Relaxed structures from a DFT study of the reaction SiH* → H* + Si* on Ir(211) precovered with 14.6 F per nm²

They can include metastable forms and reference structures, such as a clean host or a free molecule. Learned potentials proposed many of the starting structures, and made any amorphous part.

A slab (F16Ir72), relaxed in rev-vdW-DF2 with the first 36 atoms held:
88
Lattice="10.5678 0 0 -2.1136 10.3543 0 0 0 25" pbc="T T F"
Ir 9.511 0.863 6
Ir 7.397 2.589 6
Ir 5.284 4.314 6
Ir 3.17 6.04 6
Ir 1.057 7.766 6
Ir -1.057 9.492 6
Ir 3.523 0 6.788
Ir 1.409 1.726 6.788
Ir -0.705 3.451 6.788
Ir 7.75 5.177 6.788
Ir 5.636 6.903 6.788
Ir 3.523 8.629 6.788
Ir 5.988 0.863 7.575
Ir 3.875 2.589 7.575
Ir 1.761 4.314 7.575
Ir -0.352 6.04 7.575
Ir 8.102 7.766 7.575
Ir 5.988 9.492 7.575
Ir 0 0 8.363
Ir 8.454 1.726 8.363
Ir 6.341 3.451 8.363
Ir 4.227 5.177 8.363
Ir 2.114 6.903 8.363
Ir 0 8.629 8.363
Ir 2.466 0.863 9.151
Ir 0.352 2.589 9.151
Ir 8.806 4.314 9.151
Ir 6.693 6.04 9.151
Ir 4.579 7.766 9.151
Ir 2.466 9.492 9.151
Ir 7.045 0 9.938
Ir 4.932 1.726 9.938
Ir 2.818 3.451 9.938
Ir 0.705 5.177 9.938
Ir -1.409 6.903 9.938
Ir 7.045 8.629 9.938
Ir 9.503 0.853 10.679
Ir 7.372 2.581 10.706
Ir 5.261 4.312 10.72
Ir 3.155 6.025 10.731
Ir 1.044 7.754 10.734
Ir -1.058 9.472 10.711
Ir 3.501 0.004 11.498
Ir 1.381 1.703 11.505
Ir 9.84 3.427 11.51
Ir 7.742 5.173 11.504
Ir 5.624 6.886 11.512
Ir 3.507 8.611 11.499
Ir 3.861 2.57 12.304
Ir 1.733 4.278 12.305
Ir -0.369 6.011 12.3
Ir 8.086 7.763 12.297
Ir 5.99 9.503 12.292
Ir 5.972 0.909 12.35
Ir 8.435 1.713 13.013
Ir 6.361 3.504 13.004
Ir 8.442 10.343 13.028
Ir 4.232 5.211 13.094
Ir 2.139 6.925 13.103
Ir 0.023 8.643 13.092
Ir 2.482 9.482 13.738
Ir 2.436 0.885 13.806
Ir 0.322 2.578 13.82
Ir 8.819 4.314 13.819
Ir 6.734 6.08 13.809
Ir 4.623 7.825 13.785
Ir 7.144 0.056 14.587
Ir 2.757 3.361 14.579
Ir 0.661 5.113 14.57
Ir 9.12 6.864 14.569
Ir 7.106 8.731 14.564
F 5.832 3.083 14.963
Ir 4.875 1.345 15.102
F 3.969 4.944 15.162
F 1.907 6.673 15.193
F -0.135 8.349 15.191
F 1.948 0.457 15.613
F -0.141 2.055 15.602
F 8.365 3.789 15.6
F 6.361 5.673 15.637
F 4.336 7.631 15.683
F 2.202 9.862 15.782
F 7.542 0.474 16.376
F 2.509 3.065 16.426
F 0.396 4.802 16.411
F 8.848 6.541 16.407
F 7.349 8.896 16.414
F 4.949 1.75 16.927
